Relaxed point defects in LiNbO2 (P63/mmc)

Each is one defect in a periodic cell, named by the atoms that it adds and removes. Nearby atoms may have rearranged, and its site needn't be the most stable one. Unless it was free, the lattice is the bulk crystal's, which may come from another functional.

One interstitial H atom (HLi24Nb24O48, charge +1), loosely relaxed in HSE06:
97
Lattice="8.7095 5.0284 0 0 10.0568 0 0 0 10.4355" pbc="T T T"
Li 1.432 2.522 0.03
Li 4.356 2.525 0.03
Li 2.914 5.031 0.029
Li 5.796 5.024 0.023
Li 4.352 7.544 0.019
Li 1.45 7.553 0.022
Li 7.244 7.555 0.031
Li 0.002 10.045 0.029
Li 2.897 10.049 0.03
Li 5.809 10.056 0.024
Li 8.693 10.064 0.03
Li 7.254 12.572 0.02
O 2.904 1.676 1.281
O 1.45 4.192 1.279
O 4.355 4.192 1.281
O 7.257 4.191 1.279
O 2.902 6.706 1.279
O 5.806 6.706 1.279
O 8.708 6.706 1.279
O 1.45 9.218 1.281
O 4.354 9.219 1.28
O 7.256 9.22 1.282
O 5.805 11.734 1.281
O 8.708 11.733 1.279
Nb 1.449 0.84 2.607
Nb 2.9 3.354 2.607
Nb 5.805 3.355 2.607
Nb 1.45 5.869 2.607
Nb 4.353 5.869 2.607
Nb 7.256 5.866 2.607
Nb 2.901 8.382 2.607
Nb 5.804 8.382 2.608
Nb 8.708 8.381 2.608
Nb 4.353 10.895 2.608
Nb 7.257 10.897 2.608
Nb 8.707 13.409 2.607
O 2.902 1.677 3.935
O 1.451 4.193 3.934
O 4.355 4.192 3.933
O 7.257 4.191 3.934
O -0.001 6.706 3.934
O 2.902 6.705 3.934
O 5.806 6.705 3.934
O 8.708 6.705 3.935
O 1.45 9.218 3.933
O 4.353 9.219 3.935
O 7.256 9.22 3.934
O 5.805 11.734 3.934
Li 1.454 2.505 5.182
Li 4.363 2.525 5.184
Li 2.914 5.031 5.184
Li 5.798 5.026 5.191
Li 4.354 7.543 5.195
Li 1.449 7.551 5.191
Li 7.251 7.556 5.185
Li 0.004 10.046 5.185
Li 2.899 10.045 5.184
Li 5.811 10.054 5.192
Li 8.696 10.053 5.187
Li 7.257 12.571 5.195
O 2.919 3.363 6.501
O 5.801 3.352 6.504
O 1.449 5.88 6.507
O 4.35 5.868 6.504
O 7.246 5.864 6.508
O 2.901 8.387 6.505
O 5.808 8.382 6.505
O 8.69 8.393 6.501
O 1.45 10.878 6.5
O 4.363 10.891 6.504
O 7.258 10.893 6.505
O 8.706 13.414 6.504
H 1.444 2.52 7.825
Nb 4.358 4.195 7.825
Nb 7.247 4.184 7.825
Nb 1.453 4.26 7.825
Nb 2.905 6.719 7.825
Nb 5.793 6.704 7.825
Nb 8.651 6.672 7.825
Nb 1.45 9.216 7.824
Nb 4.364 9.212 7.825
Nb 7.255 9.221 7.827
Nb 2.965 11.698 7.825
Nb 5.818 11.73 7.825
Nb 8.705 11.746 7.825
O 2.919 3.364 9.148
O 5.801 3.352 9.145
O 1.45 5.88 9.142
O 4.35 5.868 9.145
O 7.246 5.863 9.141
O 2.901 8.387 9.145
O 5.807 8.382 9.146
O 1.45 10.877 9.148
O 4.363 10.891 9.146
O 7.259 10.894 9.146
O 8.707 13.415 9.145
O 8.692 8.392 9.151
